Relaxed structures from a DFT study of a Si vacancy near the interface of SiO2 on 4H-SiC(11-20)

They can include metastable forms and reference structures, such as a clean host or a free molecule. Learned potentials proposed many of the starting structures, and made any amorphous part.

A periodic cell (C80H4O57Si105), relaxed in r2SCAN:
246
Lattice="10.6618 0 0 0 10.0772 0 0.455 0.5969 26.1351" pbc="T T T"
C 8.113 2.168 0.49
Si 2.85 0.199 0.597
Si 8.155 0.264 0.65
C 2.837 2.123 0.572
C 10.128 7.289 0.631
C 6.471 9.539 0.596
Si 4.592 5.221 0.719
C 4.59 7.112 0.658
Si 6.405 7.647 0.672
C 1.134 9.565 0.711
Si 1.027 2.689 0.755
Si 6.338 2.745 0.752
C 0.92 4.594 0.786
C 6.348 4.608 0.811
Si 9.897 5.458 0.838
Si 1.218 7.702 0.847
Si 9.035 2.74 2.116
Si 0.179 0.168 2.189
Si 5.48 0.159 2.151
C 5.476 2.047 2.244
C 0.141 2.081 2.244
Si 3.711 2.69 2.176
C 3.696 4.573 2.236
Si 3.745 7.73 2.245
C 3.702 9.636 2.18
C 9.067 9.855 2.159
C 9.026 4.64 2.285
Si 1.92 5.187 2.282
Si 7.244 5.219 2.332
C 7.103 7.038 2.269
C 2.002 7.059 2.348
Si 2.822 0.173 3.736
Si 8.147 0.153 3.734
C 2.809 2.064 3.732
C 8.147 2.076 3.7
C 1.043 9.617 3.747
C 6.372 9.614 3.719
Si 1.028 2.68 3.787
Si 6.357 2.669 3.779
C 1.029 4.558 3.812
C 6.349 4.55 3.829
Si 4.582 5.202 3.786
Si 9.907 5.194 3.831
C 4.603 7.103 3.79
Si 1.035 7.734 3.784
Si 6.386 7.733 3.789
C 9.991 7.031 3.95
Si 0.142 0.161 5.295
Si 5.474 0.163 5.284
C 0.137 2.052 5.317
C 5.469 2.051 5.314
Si 3.691 2.682 5.29
Si 9.021 2.671 5.289
C 3.689 4.571 5.32
C 9.01 4.551 5.345
Si 1.912 5.2 5.336
Si 7.24 5.192 5.345
C 1.917 7.096 5.341
C 7.244 7.091 5.333
Si 3.697 7.726 5.312
Si 9.004 7.731 5.319
C 3.696 9.613 5.287
C 9.021 9.616 5.288
Si 2.802 0.163 6.834
Si 8.129 0.163 6.836
C 2.799 2.058 6.832
C 8.128 2.053 6.836
C 4.577 7.095 6.849
C 1.022 9.61 6.843
C 6.353 9.607 6.833
Si 1.02 2.68 6.86
Si 6.351 2.678 6.857
C 1.022 4.569 6.871
C 6.35 4.567 6.876
Si 4.576 5.199 6.859
Si 9.907 5.198 6.867
C 9.907 7.096 6.871
Si 1.021 7.721 6.864
Si 6.353 7.719 6.857
C 5.46 2.056 8.396
C 10.79 2.059 8.404
Si 3.682 2.679 8.378
Si 9.013 2.682 8.386
C 3.688 4.568 8.395
C 9.02 4.57 8.399
Si 1.913 5.201 8.406
Si 7.244 5.2 8.405
C 1.914 7.098 8.399
C 7.244 7.096 8.393
Si 3.69 7.72 8.382
Si 9.016 7.724 8.399
C 3.684 9.608 8.377
C 9.014 9.611 8.38
Si 5.461 10.24 8.38
Si 10.792 10.242 8.388
C 2.788 2.053 9.908
C 8.12 2.059 9.927
Si 6.343 2.681 9.943
C 1.028 4.572 9.947
C 6.358 4.57 9.942
Si 4.582 5.198 9.933
Si 9.914 5.202 9.93
C 4.587 7.093 9.907
C 9.919 7.098 9.929
Si 1.029 7.724 9.935
Si 6.362 7.722 9.924
C 1.012 9.616 9.932
C 6.345 9.612 9.922
Si 2.79 10.237 9.92
Si 8.122 10.242 9.921
Si 1.013 2.684 9.953
Si 3.667 2.675 11.442
Si 3.701 7.708 11.437
C 5.444 2.062 11.488
C 10.773 2.076 11.515
Si 9.002 2.687 11.468
C 3.695 4.558 11.469
C 9.033 4.574 11.463
Si 1.928 5.205 11.484
Si 7.255 5.202 11.473
C 1.926 7.099 11.465
C 7.277 7.1 11.451
Si 9.047 7.731 11.468
C 3.676 9.599 11.46
C 9.005 9.618 11.458
Si 5.441 10.247 11.462
Si 10.782 10.253 11.479
C 2.735 2.031 12.923
C 4.647 7.033 12.909
C 8.083 2.044 13.001
Si 6.329 2.685 13.047
C 6.377 4.567 13.028
Si 4.596 5.155 13.014
Si 9.949 5.227 12.979
C 9.952 7.11 13.011
Si 1.072 7.74 13.019
Si 6.382 7.736 12.962
C 0.997 9.616 13.016
C 6.303 9.627 12.995
Si 2.764 10.229 12.997
Si 8.082 10.224 12.994
Si 1.018 2.721 13.069
C 1.08 4.618 13.057
Si 3.565 2.591 14.45
Si 8.972 2.728 14.45
Si 3.857 7.677 14.409
C 9.036 4.608 14.487
Si 7.286 5.297 14.505
C 2.073 7.203 14.54
C 7.261 7.157 14.508
Si 9.019 7.7 14.537
C 3.72 9.519 14.489
C 8.986 9.556 14.475
Si 10.696 10.214 14.52
C 5.354 2.037 14.577
C 10.717 2.034 14.593
C 3.723 4.495 14.6
Si 1.99 5.323 14.609
Si 5.447 10.219 14.591
H 8.495 9.934 15.379
H 2.865 2.076 15.642
O 4.76 7.258 15.745
O 0.959 5.053 15.837
O 3.058 9.474 15.816
O 6.199 9.462 15.845
O 5.465 2.692 15.892
O 6.437 5.003 15.869
Si 10.013 5.312 15.926
O 9.7 6.923 15.862
O 0.559 9.463 15.873
O 8.446 2.337 15.971
O 0.334 2.429 16.001
Si 4.987 4.286 16.001
Si 6.297 7.815 15.982
Si 1.781 8.402 15.97
Si 9.679 2.803 16.95
O 9.595 4.423 17.228
O 4.361 4.634 17.435
O 6.954 7.481 17.431
O 1.657 7.598 17.355
O 9.681 2.063 18.35
Si 7.189 8.136 18.91
Si 4.566 4.316 18.998
Si 1.745 7.821 18.951
O 8.629 8.897 18.951
O 5.883 9.072 19.13
O 3.323 8.082 19.194
O 3.991 2.862 19.307
O 0.649 8.956 19.337
O 6.136 4.343 19.36
O 3.762 10.473 19.618
Si 4.434 9.05 19.841
Si 9.326 2.128 19.922
O 3.778 5.379 19.899
O 1.422 6.516 19.863
Si 9.851 9.232 19.987
O 7.23 7.105 20.147
O 7.776 2.47 20.164
Si 3.316 1.77 20.253
O 1.72 1.992 20.255
O 9.696 0.677 20.479
O 10.188 3.229 20.728
Si 6.892 3.72 20.652
Si 2.494 5.737 20.808
Si 1.011 2.999 21.303
O 7.769 4.884 21.33
O 1.782 4.416 21.387
O 9.742 8.404 21.36
O 4.624 8.662 21.396
Si 7.21 6.372 21.59
O 3.726 1.811 21.812
O 5.818 3.275 21.751
O 3.05 6.634 22.044
O 5.688 6.371 22.154
Si 4.451 7.39 22.38
Si 5.013 2.239 22.671
O 8.138 7.032 22.737
O 1.028 2.336 22.791
Si 9.014 8.389 22.797
O 5.908 0.951 22.99
O 8.01 9.62 23.085
Si 7.22 0.693 23.901
O 8.072 2.081 23.901
O 4.49 7.936 23.897
O 10.165 8.357 23.935
O 4.548 2.944 24.035
O 10.052 3.825 24.026
Si 0.868 3.184 24.156
O 2.235 4.071 24.338
O 7.611 4.618 24.421
Si 8.653 3.353 24.719
Si 3.652 3.715 25.115
Si 4.036 8.4 25.363
Si 10.328 9.055 25.383
O 9.188 10.216 25.442
O 6.518 10.471 25.365
O 4.332 5.14 25.528
Si 7.791 5.828 25.515
O 7.479 7.448 25.465
O 1.009 10.031 25.512
O 3.938 10.04 25.463
O 0.762 2.508 25.628
H 6.021 2.894 25.728
O 9.395 5.688 25.714
O 2.551 7.793 25.676
H 1.894 5.589 26.046

A periodic cell (C80H4O57Si105, charge +1, net moment 1 μB), relaxed in r2SCAN:
246
Lattice="10.6618 0 0 0 10.0772 0 0.455 0.5969 26.1351" pbc="T T T"
C 8.087 2.177 0.522
Si 2.764 0.183 0.619
C 2.787 2.107 0.587
Si 6.312 7.689 0.614
C 6.369 9.579 0.569
Si 8.07 0.265 0.678
Si 4.557 5.219 0.717
C 4.505 7.105 0.655
Si 0.975 2.659 0.762
Si 6.317 2.792 0.766
C 0.88 4.583 0.79
C 6.338 4.672 0.825
Si 9.869 5.455 0.834
C 1.046 9.553 0.767
C 9.856 7.363 0.889
Si 1.068 7.727 0.961
C 8.816 7.986 1.886
Si 5.425 0.182 2.137
Si 9.007 2.76 2.139
C 7.417 7.257 2.139
Si 0.057 0.141 2.214
C 5.445 2.071 2.243
Si 3.675 2.686 2.175
C 3.671 4.572 2.237
Si 3.698 7.735 2.248
C 8.946 9.519 2.155
C 3.65 9.634 2.187
C 0.08 2.045 2.263
C 9.035 4.69 2.313
Si 1.898 5.173 2.281
Si 7.282 5.323 2.295
C 1.926 7.044 2.405
Si 2.787 0.159 3.741
Si 8.12 0.153 3.711
C 2.778 2.056 3.735
C 8.137 2.07 3.698
C 4.647 7.112 3.742
Si 6.433 7.771 3.71
C 6.342 9.639 3.705
Si 0.999 2.66 3.792
Si 6.353 2.697 3.761
C 1.034 4.561 3.829
C 6.369 4.606 3.789
Si 4.587 5.21 3.769
C 0.979 9.579 3.763
Si 9.943 5.168 3.858
Si 1.052 7.701 3.89
Si 0.138 0.162 5.317
Si 5.467 0.177 5.271
C 0.133 2.048 5.329
C 5.471 2.07 5.299
Si 3.688 2.68 5.288
Si 9.023 2.667 5.283
C 3.707 4.572 5.309
C 9.028 4.576 5.349
Si 7.25 5.204 5.326
C 7.308 7.101 5.258
Si 3.741 7.729 5.297
Si 9.071 7.713 5.345
C 3.689 9.613 5.28
C 9.033 9.59 5.258
Si 1.94 5.187 5.358
C 1.952 7.084 5.374
Si 2.812 0.163 6.838
C 2.808 2.057 6.83
C 8.139 2.051 6.824
Si 6.359 2.68 6.848
C 4.619 7.095 6.826
Si 6.393 7.728 6.831
C 1.032 9.608 6.85
C 6.362 9.611 6.811
Si 8.136 10.229 6.831
Si 1.031 2.674 6.872
C 1.042 4.562 6.877
C 6.374 4.572 6.858
Si 4.599 5.198 6.854
Si 9.933 5.19 6.886
C 9.952 7.087 6.859
Si 1.063 7.724 6.897
C 5.476 2.058 8.385
C 10.803 2.056 8.407
Si 3.697 2.679 8.378
Si 9.028 2.676 8.388
C 3.71 4.569 8.387
C 9.036 4.566 8.398
Si 1.937 5.197 8.417
Si 7.262 5.2 8.399
C 1.948 7.094 8.409
C 7.271 7.097 8.367
Si 3.724 7.719 8.378
Si 9.041 7.725 8.398
C 3.701 9.607 8.37
C 9.028 9.61 8.369
Si 5.476 10.24 8.375
Si 10.806 10.242 8.398
C 2.804 2.052 9.903
C 8.135 2.057 9.921
Si 6.359 2.681 9.941
C 1.046 4.569 9.948
C 6.377 4.57 9.932
Si 4.602 5.197 9.933
Si 9.933 5.199 9.935
C 4.611 7.091 9.899
C 9.941 7.096 9.92
Si 1.052 7.723 9.945
Si 6.383 7.722 9.917
C 1.028 9.614 9.932
C 6.361 9.611 9.912
Si 2.808 10.236 9.921
Si 8.136 10.241 9.921
Si 1.03 2.682 9.96
Si 3.683 2.674 11.442
C 7.295 7.099 11.441
Si 3.72 7.707 11.436
C 5.46 2.061 11.48
C 10.788 2.074 11.516
Si 9.018 2.685 11.468
C 3.712 4.556 11.463
C 9.049 4.573 11.46
Si 1.945 5.203 11.49
Si 7.272 5.201 11.472
C 1.945 7.098 11.467
Si 9.065 7.73 11.467
C 3.692 9.597 11.456
C 9.021 9.616 11.452
Si 5.457 10.246 11.46
Si 10.797 10.252 11.483
C 2.75 2.03 12.919
C 4.662 7.031 12.905
C 8.098 2.042 12.994
Si 6.345 2.683 13.045
C 6.392 4.566 13.023
Si 4.611 5.154 13.014
Si 9.963 5.226 12.981
C 9.966 7.109 13.007
Si 1.086 7.739 13.024
Si 6.397 7.734 12.962
C 1.011 9.615 13.015
C 6.318 9.624 12.99
Si 2.778 10.228 12.998
Si 8.097 10.223 12.992
Si 1.032 2.72 13.077
C 1.094 4.617 13.057
Si 3.58 2.588 14.448
Si 8.984 2.728 14.448
Si 3.868 7.674 14.408
C 9.049 4.607 14.484
Si 7.298 5.295 14.508
C 2.085 7.201 14.542
C 7.273 7.155 14.509
Si 9.032 7.698 14.538
C 3.733 9.516 14.487
C 8.999 9.553 14.471
Si 10.708 10.215 14.523
C 5.369 2.034 14.572
C 10.728 2.032 14.6
C 3.736 4.493 14.594
Si 2.004 5.321 14.614
Si 5.461 10.216 14.59
H 8.505 9.932 15.374
H 2.874 2.073 15.636
O 4.768 7.253 15.741
O 0.971 5.044 15.837
O 3.071 9.473 15.813
O 6.211 9.458 15.843
O 5.475 2.687 15.887
O 6.445 4.999 15.868
Si 10.026 5.306 15.928
O 9.715 6.918 15.859
O 0.571 9.463 15.872
O 8.442 2.336 15.96
O 0.329 2.42 16.014
Si 4.995 4.281 16.001
Si 6.302 7.811 15.987
Si 1.793 8.404 15.973
Si 9.666 2.797 16.955
O 9.598 4.419 17.227
O 4.35 4.617 17.428
O 6.933 7.476 17.447
O 1.657 7.605 17.357
O 9.623 2.058 18.356
Si 7.14 8.116 18.937
Si 4.533 4.29 18.992
Si 1.704 7.796 18.958
O 8.582 8.866 19
O 3.276 8.047 19.248
O 5.83 9.047 19.158
O 3.954 2.834 19.297
O 6.101 4.324 19.361
O 0.603 8.922 19.357
O 3.71 10.447 19.633
O 1.365 6.467 19.83
Si 9.274 2.112 19.93
O 3.734 5.346 19.892
Si 4.384 9.029 19.876
Si 9.813 9.211 20.017
Si 3.266 1.753 20.248
O 7.726 2.45 20.197
O 7.159 7.083 20.175
O 1.67 1.974 20.251
O 9.657 0.663 20.487
O 10.135 3.214 20.736
Si 6.842 3.709 20.663
Si 2.44 5.704 20.783
Si 0.961 2.979 21.299
O 1.737 4.39 21.389
O 7.704 4.872 21.363
O 9.721 8.406 21.411
O 4.568 8.656 21.44
Si 7.139 6.358 21.619
O 3.668 1.803 21.814
O 5.745 3.29 21.755
O 2.977 6.61 22.019
O 5.626 6.374 22.215
Si 4.359 7.369 22.397
Si 4.959 2.231 22.659
O 0.974 2.321 22.795
O 8.082 7.018 22.758
Si 8.964 8.367 22.826
O 5.886 0.956 22.945
O 7.98 9.611 23.13
Si 7.169 0.707 23.889
O 8.048 2.08 23.918
O 4.29 7.877 23.933
O 10.091 8.288 24.005
O 4.511 2.896 24.055
O 10.027 3.838 24.061
Si 0.835 3.169 24.157
O 2.202 4.053 24.351
O 7.581 4.619 24.439
Si 8.624 3.354 24.728
Si 3.618 3.687 25.119
O 6.422 10.543 25.347
O 7.398 7.475 25.423
Si 3.859 8.353 25.395
Si 10.24 9.04 25.414
O 4.308 5.11 25.539
Si 7.75 5.859 25.491
O 0.934 9.971 25.548
O 3.804 9.994 25.484
O 9.115 10.203 25.481
O 0.728 2.477 25.629
H 6.006 2.968 25.73
O 9.357 5.735 25.712
O 2.361 7.761 25.782
H 1.869 5.549 26.048

A periodic cell (C80H4O57Si105, charge +1, net moment 1 μB), relaxed in r2SCAN:
246
Lattice="10.6618 0 0 0 10.0772 0 0.455 0.5969 26.1351" pbc="T T T"
C 8.11 2.169 0.539
Si 2.777 0.168 0.63
C 2.815 2.085 0.586
Si 1.013 2.641 0.749
Si 4.588 5.208 0.723
C 4.606 7.101 0.68
Si 6.442 7.636 0.701
C 6.445 9.54 0.691
Si 8.14 0.316 0.828
Si 6.329 2.764 0.769
C 0.929 4.539 0.782
C 6.356 4.634 0.818
Si 9.911 5.348 0.831
C 1.021 9.501 0.766
C 9.945 7.237 0.977
Si 1.141 7.662 0.963
Si 9.021 2.752 2.142
Si 0.082 0.216 2.207
Si 5.434 0.168 2.167
C 5.459 2.053 2.248
Si 3.691 2.68 2.179
C 3.695 4.561 2.235
C 7.513 7.131 2.242
C 3.664 9.625 2.189
C 0.108 2.07 2.257
C 9.033 4.593 2.281
Si 1.922 5.163 2.288
Si 7.285 5.226 2.316
C 9.086 7.44 2.299
Si 3.742 7.72 2.252
C 2.009 7.031 2.394
C 9.83 7.112 3.631
Si 2.782 0.177 3.727
Si 8.116 0.244 3.742
C 2.787 2.064 3.73
C 8.137 2.103 3.71
C 4.665 7.108 3.749
Si 6.455 7.728 3.748
C 0.971 9.612 3.728
C 6.385 9.616 3.688
Si 1.012 2.688 3.797
Si 6.343 2.695 3.774
C 1.02 4.563 3.811
C 6.36 4.58 3.807
Si 4.59 5.207 3.775
Si 9.91 5.193 3.8
Si 0.995 7.714 3.788
C 9.019 9.622 5.231
Si 0.133 0.177 5.3
Si 5.467 0.175 5.275
C 0.129 2.062 5.318
C 5.464 2.064 5.3
Si 3.683 2.691 5.286
Si 9.024 2.7 5.298
C 3.692 4.583 5.304
C 9.021 4.58 5.325
Si 1.914 5.208 5.332
Si 7.246 5.209 5.338
C 1.904 7.107 5.314
C 7.258 7.105 5.31
Si 3.707 7.725 5.282
Si 9.015 7.725 5.254
C 3.683 9.616 5.261
Si 2.802 0.173 6.827
Si 8.12 0.178 6.815
C 2.799 2.067 6.822
C 8.127 2.067 6.823
C 4.578 7.106 6.824
C 9.918 7.112 6.798
Si 6.356 7.729 6.837
C 1.022 9.62 6.828
C 6.349 9.618 6.811
Si 1.023 2.692 6.862
Si 6.349 2.691 6.851
C 1.028 4.579 6.861
C 6.354 4.579 6.859
Si 4.579 5.21 6.851
Si 9.916 5.213 6.854
Si 1.032 7.731 6.853
C 9.017 9.62 8.344
C 5.462 2.067 8.383
C 10.792 2.069 8.395
Si 3.684 2.69 8.374
Si 9.017 2.694 8.381
C 3.693 4.579 8.383
C 9.025 4.584 8.38
Si 1.918 5.211 8.402
Si 7.248 5.212 8.395
C 1.918 7.108 8.383
C 7.25 7.108 8.366
Si 3.694 7.728 8.369
Si 9.025 7.731 8.358
C 3.686 9.617 8.362
Si 5.461 10.25 8.372
Si 10.795 10.254 8.38
C 2.791 2.062 9.897
C 8.124 2.069 9.913
Si 1.017 2.694 9.95
Si 6.348 2.691 9.936
C 1.032 4.581 9.937
C 6.363 4.58 9.929
Si 4.587 5.208 9.927
Si 9.919 5.213 9.919
C 4.592 7.102 9.891
C 9.922 7.109 9.896
Si 1.033 7.734 9.925
Si 6.368 7.731 9.911
C 1.014 9.625 9.918
C 6.349 9.621 9.905
Si 2.793 10.247 9.913
Si 8.125 10.251 9.904
Si 3.672 2.684 11.436
C 9.037 4.584 11.45
C 7.28 7.109 11.437
Si 3.706 7.717 11.429
Si 9.052 7.739 11.449
C 3.681 9.607 11.448
C 9.01 9.625 11.437
C 5.449 2.07 11.475
C 10.778 2.084 11.506
Si 9.007 2.695 11.46
C 3.699 4.566 11.46
Si 1.932 5.214 11.48
Si 7.259 5.211 11.466
C 1.93 7.109 11.454
Si 5.446 10.255 11.453
Si 10.786 10.262 11.47
C 2.741 2.039 12.914
C 4.649 7.04 12.901
C 8.089 2.051 12.989
Si 6.335 2.692 13.039
C 1.084 4.627 13.05
C 6.381 4.575 13.02
Si 4.6 5.163 13.011
Si 9.952 5.234 12.972
C 9.955 7.118 12.994
Si 1.075 7.747 13.014
Si 6.385 7.742 12.957
C 1.001 9.624 13.005
C 6.308 9.633 12.984
Si 2.768 10.236 12.99
Si 8.087 10.231 12.98
Si 1.023 2.729 13.065
Si 3.571 2.597 14.444
Si 8.976 2.734 14.444
Si 3.86 7.684 14.407
C 9.039 4.614 14.479
Si 7.288 5.304 14.503
C 2.076 7.212 14.539
C 7.264 7.165 14.505
Si 9.023 7.705 14.526
C 3.724 9.526 14.482
C 8.991 9.561 14.459
Si 10.7 10.222 14.512
C 5.36 2.042 14.566
C 10.722 2.04 14.587
C 3.727 4.501 14.598
Si 1.995 5.33 14.607
Si 5.453 10.225 14.584
H 8.495 9.94 15.36
H 2.869 2.079 15.633
O 4.763 7.266 15.743
O 0.963 5.056 15.833
O 9.706 6.926 15.849
O 3.062 9.485 15.809
O 6.205 9.47 15.839
O 5.476 2.694 15.88
O 6.437 5.01 15.867
Si 10.017 5.314 15.921
O 0.561 9.472 15.865
O 8.45 2.338 15.963
O 0.338 2.431 15.995
Si 4.992 4.284 16.002
Si 6.301 7.823 15.986
Si 1.785 8.415 15.972
Si 9.682 2.801 16.946
O 9.598 4.422 17.222
O 4.368 4.602 17.446
O 6.949 7.497 17.446
O 1.659 7.63 17.369
O 9.681 2.054 18.345
Si 7.166 8.107 18.948
Si 4.566 4.26 19.005
Si 1.734 7.777 18.972
O 8.62 8.833 19.05
O 5.861 9.047 19.177
O 4.051 2.776 19.301
O 3.316 7.997 19.256
O 6.129 4.33 19.39
O 0.639 8.892 19.42
O 3.691 10.399 19.642
O 1.396 6.44 19.834
Si 9.321 2.102 19.916
O 3.743 5.279 19.925
Si 4.408 9.001 19.881
Si 9.847 9.193 20.069
O 1.73 2.006 20.248
O 7.772 2.445 20.163
O 7.172 7.059 20.177
Si 3.316 1.727 20.252
O 9.694 0.658 20.49
O 10.172 3.201 20.737
Si 6.888 3.688 20.667
Si 2.46 5.688 20.807
Si 0.995 2.975 21.308
O 1.738 4.399 21.444
O 7.741 4.854 21.375
O 4.606 8.639 21.448
O 9.754 8.431 21.494
Si 7.16 6.336 21.62
O 3.729 1.76 21.817
O 5.832 3.214 21.776
O 3.006 6.609 22.032
O 5.646 6.339 22.212
Si 4.397 7.354 22.407
Si 5.002 2.196 22.684
O 1.013 2.286 22.791
O 8.088 7.003 22.771
Si 8.983 8.337 22.9
O 5.894 0.913 23.062
O 8.015 9.581 23.25
O 4.371 7.872 23.942
Si 7.199 0.684 23.971
O 8.1 2.033 23.961
O 4.539 2.906 24.05
O 10.063 3.794 24.064
O 10.06 8.219 24.119
Si 0.87 3.126 24.156
O 2.224 4.026 24.356
O 7.615 4.583 24.446
Si 8.664 3.327 24.745
Si 3.643 3.679 25.124
Si 3.95 8.339 25.413
O 4.327 5.104 25.545
Si 7.795 5.824 25.504
O 7.494 7.454 25.475
Si 10.233 8.928 25.548
O 3.834 9.982 25.502
O 6.542 10.528 25.474
O 0.768 2.425 25.626
O 0.959 9.842 25.558
H 6.033 2.931 25.727
O 9.404 5.684 25.693
O 9.202 10.158 25.714
O 2.463 7.726 25.79
H 1.898 5.532 26.039

A periodic cell (C80H4O57Si105, charge +1, net moment 1 μB), relaxed in r2SCAN:
246
Lattice="10.6618 0 0 0 10.0772 0 0.455 0.5969 26.1351" pbc="T T T"
Si 2.84 0.131 0.628
C 8.147 2.04 0.564
C 2.843 2.057 0.593
C 6.447 9.521 0.619
Si 4.611 5.186 0.735
C 4.607 7.071 0.692
Si 1.138 7.628 0.681
Si 6.408 7.643 0.701
C 1.103 9.5 0.69
Si 8.175 0.069 0.774
Si 1.037 2.545 0.78
Si 6.374 2.718 0.787
C 0.967 4.486 0.774
C 6.396 4.617 0.842
Si 9.938 5.098 0.858
Si 0.105 0.063 2.213
Si 5.457 0.144 2.168
Si 9.019 2.64 2.167
Si 3.701 2.66 2.194
C 3.69 4.547 2.239
Si 3.683 7.705 2.225
C 3.68 9.605 2.2
C 0.103 1.977 2.26
C 5.467 2.035 2.253
C 9.02 4.556 2.296
Si 1.92 5.159 2.289
Si 7.279 5.251 2.346
C 1.889 7.029 2.264
C 7.432 7.174 2.288
C 8.999 9.402 2.318
C 8.829 7.843 2.58
Si 2.793 0.155 3.749
C 8.127 2.045 3.728
C 2.783 2.052 3.737
C 9.763 7.177 3.666
C 1.022 9.588 3.749
C 6.337 9.607 3.738
Si 8.114 0.141 3.795
Si 0.995 2.654 3.796
Si 6.345 2.67 3.79
C 0.993 4.559 3.798
C 6.351 4.571 3.818
Si 4.569 5.189 3.79
Si 9.882 5.231 3.809
C 4.573 7.086 3.755
Si 0.96 7.716 3.752
Si 6.353 7.733 3.788
Si 0.119 0.151 5.31
Si 5.442 0.16 5.3
C 0.117 2.044 5.324
C 5.45 2.055 5.315
Si 3.669 2.675 5.301
Si 9.008 2.678 5.303
C 3.67 4.565 5.315
C 9.003 4.576 5.325
Si 1.891 5.19 5.334
C 1.859 7.085 5.291
C 7.216 7.098 5.324
Si 3.657 7.714 5.297
Si 8.979 7.734 5.327
C 3.667 9.603 5.292
C 8.997 9.614 5.326
Si 7.222 5.202 5.357
Si 2.781 0.157 6.845
C 2.781 2.052 6.835
C 8.11 2.062 6.84
C 4.545 7.092 6.833
C 9.89 7.092 6.84
C 1.004 9.603 6.845
C 6.33 9.61 6.839
Si 8.108 0.167 6.862
Si 1.005 2.674 6.871
Si 6.331 2.679 6.866
C 1.006 4.563 6.865
C 6.332 4.568 6.873
Si 4.556 5.197 6.863
Si 9.894 5.198 6.869
Si 1.002 7.716 6.854
Si 6.324 7.722 6.858
C 5.442 2.055 8.399
C 10.773 2.056 8.406
Si 3.665 2.676 8.386
Si 8.998 2.682 8.396
C 3.671 4.565 8.394
C 9.003 4.571 8.394
Si 1.897 5.197 8.408
Si 7.226 5.2 8.409
C 1.894 7.093 8.385
C 7.224 7.096 8.383
Si 3.669 7.716 8.381
Si 9 7.721 8.392
C 3.665 9.604 8.38
C 8.996 9.609 8.389
Si 5.44 10.238 8.391
Si 10.773 10.238 8.398
C 2.772 2.05 9.911
C 8.104 2.057 9.93
C 1.012 4.569 9.945
C 6.342 4.568 9.942
Si 4.566 5.196 9.937
Si 9.899 5.201 9.932
C 4.569 7.09 9.902
C 9.901 7.096 9.919
Si 1.011 7.721 9.933
Si 6.345 7.72 9.926
C 0.995 9.612 9.934
C 6.328 9.61 9.925
Si 2.773 10.234 9.928
Si 8.106 10.239 9.933
Si 0.998 2.681 9.96
Si 6.328 2.679 9.95
Si 3.653 2.672 11.448
C 7.261 7.097 11.449
Si 3.685 7.705 11.439
C 5.429 2.059 11.49
C 10.758 2.072 11.518
Si 8.988 2.684 11.473
C 3.679 4.554 11.47
C 9.018 4.572 11.462
Si 1.913 5.202 11.488
Si 7.24 5.2 11.477
C 1.91 7.096 11.461
Si 9.032 7.728 11.468
C 3.661 9.595 11.463
C 8.99 9.614 11.463
Si 5.425 10.244 11.469
Si 10.766 10.25 11.486
C 2.722 2.028 12.927
C 4.632 7.029 12.909
C 8.069 2.041 13.002
C 6.362 4.564 13.03
Si 4.581 5.152 13.02
Si 9.935 5.224 12.982
C 9.937 7.107 13.009
Si 1.057 7.736 13.021
Si 6.367 7.732 12.965
C 0.983 9.612 13.019
C 6.289 9.623 12.999
Si 2.749 10.225 13.003
Si 8.068 10.221 13.001
Si 1.004 2.718 13.074
Si 6.315 2.682 13.052
C 1.066 4.615 13.059
Si 3.844 7.673 14.413
Si 3.552 2.587 14.456
Si 8.959 2.724 14.452
C 9.022 4.604 14.489
Si 7.272 5.294 14.51
C 2.059 7.2 14.542
C 7.247 7.154 14.509
Si 9.006 7.697 14.539
C 3.707 9.515 14.494
C 8.973 9.552 14.479
Si 10.682 10.21 14.527
C 5.341 2.033 14.58
C 10.704 2.029 14.596
C 3.709 4.492 14.607
Si 1.977 5.32 14.614
Si 5.433 10.216 14.596
H 8.481 9.928 15.385
H 2.85 2.07 15.646
O 4.748 7.254 15.748
O 0.945 5.048 15.841
O 3.046 9.47 15.82
O 6.186 9.46 15.85
O 5.454 2.687 15.895
O 6.423 5 15.874
Si 10 5.308 15.929
O 9.688 6.919 15.863
O 0.545 9.456 15.879
O 8.431 2.332 15.973
O 0.321 2.426 16.003
Si 4.975 4.28 16.008
Si 6.286 7.812 15.985
Si 1.77 8.398 15.974
Si 9.665 2.799 16.95
O 9.581 4.418 17.232
O 6.948 7.485 17.437
O 1.659 7.595 17.364
O 4.359 4.613 17.453
O 9.666 2.053 18.348
Si 7.2 8.144 18.909
O 8.642 8.903 18.947
Si 4.576 4.295 19.012
Si 1.76 7.814 18.957
O 5.893 9.08 19.146
O 3.347 8.043 19.203
O 4.071 2.814 19.33
O 0.672 8.96 19.347
O 6.143 4.368 19.388
O 3.717 10.436 19.645
Si 4.44 9.034 19.846
Si 9.32 2.121 19.919
O 3.751 5.322 19.923
O 1.425 6.523 19.888
Si 9.867 9.235 19.978
O 7.771 2.459 20.181
O 7.261 7.116 20.154
Si 3.337 1.756 20.269
O 1.752 2.037 20.271
O 9.708 0.676 20.486
O 10.182 3.232 20.716
Si 6.903 3.723 20.663
Si 2.489 5.736 20.831
Si 1 3.022 21.303
O 7.8 4.877 21.339
O 1.746 4.445 21.448
O 9.752 8.4 21.353
O 4.646 8.653 21.406
Si 7.241 6.366 21.583
O 3.761 1.782 21.832
O 5.841 3.291 21.788
O 3.078 6.625 22.063
O 5.72 6.355 22.151
Si 4.484 7.375 22.378
Si 5.053 2.218 22.674
O 0.98 2.34 22.791
O 8.167 7.008 22.754
Si 9.06 8.351 22.797
O 5.995 0.952 22.972
O 8.097 9.588 23.174
Si 7.266 0.672 23.916
O 4.565 7.915 23.903
O 10.26 8.274 23.904
O 8.202 2.012 23.957
O 4.593 2.865 24.075
Si 0.907 3.157 24.17
O 10.114 3.875 24.181
O 2.284 4.016 24.354
O 7.741 4.59 24.529
Si 8.727 3.277 24.803
Si 3.689 3.646 25.136
Si 10.57 8.999 25.298
Si 4.081 8.348 25.363
O 1.135 10.095 25.379
O 6.562 10.49 25.381
Si 7.814 5.866 25.542
O 7.427 7.457 25.46
O 3.96 9.982 25.506
O 0.786 2.435 25.624
O 4.371 5.072 25.554
O 2.591 7.709 25.609
H 6.079 2.927 25.729
O 9.286 9.912 25.663
O 9.459 6.005 25.756
H 1.904 5.469 26.008
